Relaxed structures: amorphous Fe41B34Co25

A learned potential made each cell by melting and quenching, and DFT then relaxed it at 0 K.

A cell of the glass, with its volume free (B33Co25Fe40), relaxed in r2SCAN:
98
Lattice="9.7027 0 0 0 9.7027 0 0 0 9.7027" pbc="T T T"
Fe 3.431 8.747 0.022
Fe 3.592 2.652 0.123
Fe 5.074 4.501 0.205
Fe 1.352 0.969 0.259
B 9.34 3.77 0.302
Co 8.039 8.426 0.291
Fe 1.083 5.694 0.441
Fe 6.77 6.204 0.391
Fe 1.463 3.262 0.664
Co 7.405 3.636 0.721
B 8.956 6.723 0.718
Fe 7.058 1.052 1.022
B 2.972 4.61 0.987
Fe 5.787 8.361 1.115
Fe 3.885 6.476 1.211
Fe 4.514 0.913 1.344
B 5.666 2.815 1.431
Fe 9.215 2.15 1.765
B 0.534 7.269 1.787
Fe 9.452 9.363 1.964
Fe 2.057 8.928 2.063
B 1.277 1.156 2.27
Fe 9.115 4.799 2.269
B 7.448 9.067 2.259
B 5.87 6.677 2.395
B 7.372 2.793 2.481
Fe 3.925 3.619 2.499
Co 6.254 4.654 2.56
Co 2.029 5.425 2.616
Fe 8.044 7.032 2.563
B 5.905 0.203 2.759
Fe 4.234 8.474 2.853
Fe 1.45 3.045 3.11
B 2.596 7.258 3.181
Fe 3.073 1.202 3.386
Co 7.725 0.975 3.553
Co 4.352 6.082 3.571
Fe 5.758 2.346 3.651
Co 0.536 7.424 3.766
Fe 6.38 8.206 3.822
B 8.498 8.768 3.798
Fe 0.488 0.565 4.149
B 5.123 4.33 4.246
B 8.71 5.821 4.218
Fe 8.633 3.205 4.319
B 2.882 4.544 4.33
Co 0.685 4.822 4.494
Fe 6.574 5.891 4.602
Co 2.529 8.842 4.605
Co 4.908 0.259 4.655
Co 3.871 2.932 4.988
Co 2.442 6.467 5.005
Co 1.511 2.459 5.264
B 7.148 1.986 5.384
Co 8.354 7.471 5.382
Fe 4.441 7.59 5.551
B 0.799 8.403 5.612
Fe 7.463 0.015 5.731
B 6.441 7.872 5.804
Fe 6.257 3.725 6.007
Fe 4.393 5.23 6.102
B 0.305 3.697 6.245
Fe 8.366 4.945 6.158
B 3.272 1.614 6.282
Fe 0.557 6.405 6.323
B 3.662 9.569 6.266
Fe 9.058 1.731 6.372
Co 2.213 4.406 6.371
Co 1.612 0.473 6.457
Co 5.499 1.428 6.584
B 2.819 6.209 7.097
Fe 6.481 6.31 7.103
Fe 2.43 8.115 7.243
B 7.482 8.229 7.235
B 7.286 2.237 7.29
Co 9.481 8.762 7.265
Co 5.329 8.813 7.354
Co 4.076 3.166 7.455
Fe 1.625 2.509 7.873
B 5.337 4.719 7.891
B 0.22 0.811 8.087
Co 0.247 4.504 8.141
Co 7.375 0.338 8.222
Fe 3.635 0.808 8.229
Co 7.331 4.261 8.197
B 1.253 6.407 8.179
Fe 8.656 6.712 8.24
B 1.702 9.58 8.378
Fe 4.618 6.723 8.471
Fe 2.91 4.814 8.656
Co 8.804 2.274 8.836
B 6.53 7.953 8.768
Fe 5.894 2.265 8.924
B 2.616 6.92 9.113
B 5.507 0.102 9.232
Co 0.879 8.072 9.54
B 8.986 0.453 9.687
B 8.567 5.202 9.684

A cell of the glass, with its volume free (B35Co25Fe42), relaxed in r2SCAN:
102
Lattice="9.8111 0 0 0 9.8111 0 0 0 9.8111" pbc="T T T"
B 9.772 3.17 0.237
B 1.247 9.099 0.228
Co 0.718 1.292 0.253
Fe 7.789 3.664 0.341
B 6.264 5.798 0.336
Fe 5.389 3.875 0.371
B 2.665 8.009 0.549
Fe 6.809 9.611 0.737
B 8.544 1.234 0.793
B 2.609 1.796 0.869
B 8.363 7.989 0.926
Fe 4.607 1.165 1.112
B 3.659 3.172 1.185
Fe 8.263 5.913 1.182
Co 4.233 6.446 1.171
Fe 0.645 7.418 1.246
Fe 1.577 3.592 1.449
B 2.149 5.744 1.415
B 9.357 4.213 1.64
Co 6.864 2.037 1.716
Co 6.418 7.405 1.699
Co 9.39 9.548 1.777
Co 2.215 9.669 1.949
B 1.352 1.697 2.177
Fe 9.298 2.28 2.245
B 5.05 3.025 2.34
Fe 6.026 5.004 2.329
Fe 4.493 8.821 2.287
Fe 0.555 5.522 2.796
Co 3.409 4.759 2.887
Fe 2.516 7.154 2.882
Fe 3.177 2.137 2.952
Fe 8.485 7.61 3.051
B 0.706 8.564 3.117
B 6.469 8.829 3.102
B 6.504 3.289 3.372
Fe 5.493 0.963 3.48
Co 8.412 4.187 3.539
B 7.842 2.243 3.597
Co 4.867 6.923 3.627
B 3.536 0.289 3.671
Co 7.896 0.298 3.843
Fe 0.714 0.758 3.792
Fe 1.217 3.255 3.825
B 0.727 7.17 4.114
Fe 4.803 3.321 4.432
Fe 6.526 5.45 4.546
Fe 2.227 8.875 4.54
B 2.919 3.79 4.938
Co 1.759 5.494 4.919
Co 6.927 8.05 4.97
Co 9.485 8.651 5.047
Fe 8.926 6.247 5.078
B 3.367 7.231 5.094
B 0.043 4.348 5.177
Fe 2.759 1.541 5.28
Fe 9.303 2.248 5.291
Fe 6.788 2.363 5.334
B 6.37 0.247 5.402
Co 4.476 9.24 5.437
B 4.924 1.453 5.542
Co 4.184 5.415 5.605
B 5.149 7.197 5.619
B 0.756 0.381 5.794
Fe 8.032 4.249 6.191
B 5.777 4.264 6.221
Fe 1.411 7.368 6.212
Co 1.507 3.407 6.373
Fe 8.211 0.227 6.503
Fe 4.111 3.077 6.689
Co 6.571 6.136 6.759
Co 2.384 9.533 6.946
B 8.002 2.252 7.006
Co 0.259 5.49 7.15
B 0.374 9.035 7.129
Co 3.727 7.48 7.196
Fe 8.645 7.574 7.185
Fe 6.03 8.422 7.169
Fe 5.949 1.073 7.327
B 2.589 1.701 7.402
Fe 2.559 5.312 7.539
Co 0.49 1.259 7.563
B 4.261 9.461 7.675
Co 6.487 3.404 7.919
Fe 9.294 3.45 8.063
B 7.348 9.394 8.317
Fe 4.994 5.591 8.423
Fe 7.928 5.4 8.545
Co 1.347 7.633 8.594
Co 7.925 1.453 8.81
Fe 1.803 3.057 8.768
Fe 4.084 2.395 8.883
B 5.013 0.457 9.037
B 3.163 6.755 9.135
Fe 9.202 9.16 9.11
Fe 2.877 0.218 9.22
Fe 7.091 7.497 9.164
B 9.201 7.006 9.306
B 6.067 1.898 9.418
Fe 4.748 8.258 9.514
Fe 0.58 5.285 9.717
Co 3.118 4.753 9.76

A cell of the glass, with its volume free (B33Co25Fe40), relaxed in r2SCAN:
98
Lattice="9.6764 0 0 0 9.6764 0 0 0 9.6764" pbc="T T T"
Fe 6.359 1.787 0.061
Fe 2.663 0.437 0.223
B 7.152 5.577 0.161
Fe 9.528 5.597 0.29
Fe 5.868 8.977 0.309
B 8.506 1.894 0.518
Co 7.825 3.738 0.499
Co 7.934 7.376 0.465
B 2.669 8.108 0.631
Co 2.943 4.287 0.73
Co 0.607 8.185 0.672
Co 4.137 6.689 0.828
Co 4.252 1.918 1.075
Fe 5.45 4.659 1.065
B 6.125 6.81 1.111
Co 0.381 0.887 1.155
B 1.104 4.354 1.453
B 8.747 8.926 1.619
B 5.644 0.682 1.916
Fe 1.815 6.522 1.864
Co 7.678 0.809 2.05
Co 2.019 2.272 2.142
Fe 4.175 8.712 2.17
Fe 6.476 2.793 2.347
Fe 9.252 3.208 2.392
B 3.557 5.501 2.425
Fe 7.594 5.476 2.392
Fe 6.82 8.291 2.449
B 0.112 5.426 2.466
Fe 1.827 9.224 2.544
Fe 4.133 3.51 2.783
Fe 9.107 7.39 2.917
Fe 5.35 6.384 3.021
Fe 1.896 4.562 3.337
B 5.91 4.43 3.403
B 6.145 0.314 3.542
Fe 9.65 0.858 3.504
Fe 4.159 1.113 3.482
B 0.962 6.438 3.843
B 1.083 2.644 3.89
Co 2.986 7.037 3.871
B 7.508 3.785 3.95
B 7.193 7.172 4.1
B 3.146 9.024 4.134
B 2.86 2.926 4.331
Fe 7.482 1.748 4.375
Fe 9.187 4.961 4.36
B 9.094 2.909 4.486
Fe 5.178 8.222 4.485
Co 4.082 4.93 4.583
Fe 7.861 9.124 4.675
Fe 0.877 8.508 4.792
Fe 2.104 1.076 4.923
Co 5.623 3.096 4.983
Fe 6.59 5.506 5.022
B 3.98 1.92 5.449
Fe 8.851 6.919 5.447
Fe 5.513 0.628 5.507
Fe 1.919 5.761 5.584
Co 0.984 3.482 5.696
Fe 9.297 1.333 5.957
Co 2.858 8.355 6.083
Fe 7.93 3.716 6.219
Fe 4.444 6.524 6.307
B 7.03 1.654 6.369
Fe 3.31 3.648 6.417
Fe 6.679 7.723 6.363
B 5.308 4.445 6.452
B 9.553 5.113 6.505
B 1.314 0.112 6.59
B 4.822 8.68 6.614
B 1.648 1.983 6.86
B 6.308 5.723 7.049
Co 8.964 8.927 6.974
Fe 3.392 0.742 7.187
Co 0.694 6.817 7.238
Co 5.212 2.404 7.383
B 2.711 6.699 7.388
B 0.243 2.89 7.539
Fe 6.269 0.113 7.739
Co 8.159 6.006 7.882
Fe 1.483 4.648 7.967
Fe 8.047 2.086 8.09
B 8.814 4.107 8.293
Fe 4.085 5.141 8.296
B 7.514 8.123 8.28
Fe 1.615 8.595 8.287
Co 0.713 1.055 8.364
Co 6.413 4.232 8.376
Co 3.941 8.209 8.434
B 9.261 7.739 8.646
Fe 2.817 2.545 8.71
Co 5.956 6.844 8.667
B 4.547 0.996 8.891
Co 2.137 6.429 9.248
B 4.741 3.273 9.275
Co 8.337 9.648 9.374
Co 0.475 3.142 9.66

A cell of the glass, with its volume free (B35Co25Fe42), relaxed in r2SCAN:
102
Lattice="9.8334 0 0 0 9.8334 0 0 0 9.8334" pbc="T T T"
B 2.936 7.959 0.012
Fe 0.004 0.107 0.32
Co 2.092 3.857 0.325
B 8.322 2.029 0.373
B 5.544 0.995 0.546
Fe 2.035 1.373 0.542
B 0.186 4.26 0.595
Fe 8.907 6.147 0.658
Co 4.26 2.649 0.766
Co 3.908 9.644 0.754
Co 7.452 0.21 0.972
B 3.489 5.038 1.043
B 7.14 5.095 0.967
Co 6.646 2.817 1.325
B 8.742 8.23 1.335
B 5.682 9.135 1.364
Fe 4.012 7.042 1.46
Co 6.677 7.344 1.528
Fe 1.476 5.903 1.607
Fe 1.84 8.669 1.712
Co 5.348 4.98 1.82
Fe 8.672 4.129 2.068
Fe 0.851 2.855 2.167
B 1.202 0.728 2.29
Co 3.063 1.495 2.637
B 4.995 3.172 2.627
Fe 5.493 1.129 2.716
Fe 8.237 1.726 2.658
Co 3.058 3.893 2.716
B 7.19 5.622 2.689
Co 9.493 9.38 2.7
Fe 9.26 6.894 2.866
Co 4.534 8.601 3.134
B 5.591 6.598 3.231
B 2.695 7.637 3.192
Fe 7.114 9.119 3.274
Co 3.638 5.965 3.547
B 0.353 1.286 3.683
Co 6.73 3.718 3.653
Fe 0.865 4.797 3.746
B 8.466 5.058 3.846
B 3.8 0.515 4.111
Fe 1.936 9.462 4.063
B 8.738 0.496 4.327
Fe 7.327 6.818 4.424
Fe 4.507 2.608 4.509
Fe 9.185 2.987 4.547
Fe 1.956 2.507 4.585
Co 1.556 6.798 4.621
B 5.685 7.945 4.632
B 9.297 6.269 4.921
Fe 9.655 8.341 4.926
Fe 7.081 1.627 4.99
Co 5.325 0.048 5.158
Co 5.366 5.48 5.178
Fe 3.591 7.808 5.472
B 6.198 3.492 5.593
Fe 2.837 4.818 5.55
Fe 7.624 9.147 5.589
Fe 7.788 4.785 5.706
Fe 0.408 0.82 5.757
Fe 3.051 0.7 6.098
Fe 0.336 4.838 6.153
B 1.626 8.883 6.194
B 3.349 2.758 6.275
B 4.607 3.936 6.257
B 6.55 6.08 6.705
Fe 8.3 7.028 6.731
Co 5.253 2.001 6.768
Fe 5.756 7.931 6.787
B 6.529 0.439 6.963
Co 1.519 3.013 6.985
Co 1.441 6.87 7.041
Fe 7.98 2.877 7.063
B 4.736 9.791 7.089
Co 4.24 6.079 7.277
B 9.729 1.884 7.351
Fe 9.748 8.733 7.533
B 7.485 8.894 7.546
Fe 6.12 4.317 7.59
B 2.119 4.963 7.558
B 8.43 5.059 7.665
Fe 3.054 8.541 7.818
Fe 1.419 0.666 7.971
Fe 3.773 3.764 8.19
Fe 8.299 0.805 8.357
B 9.198 6.612 8.42
Fe 3.885 1.223 8.613
Co 0.445 5.012 8.628
B 2.243 2.503 8.756
Co 5.934 9.596 8.806
Co 6.299 2.204 8.918
Fe 6.848 6.176 8.857
Co 0.195 2.53 9.194
Fe 2.805 6.04 9.197
Fe 4.963 7.569 9.215
Fe 8.055 8.146 9.287
Co 8.061 3.959 9.394
B 4.762 5.414 9.492
B 2.073 9.381 9.517
Fe 0.847 7.565 9.591
B 5.975 4.183 9.714
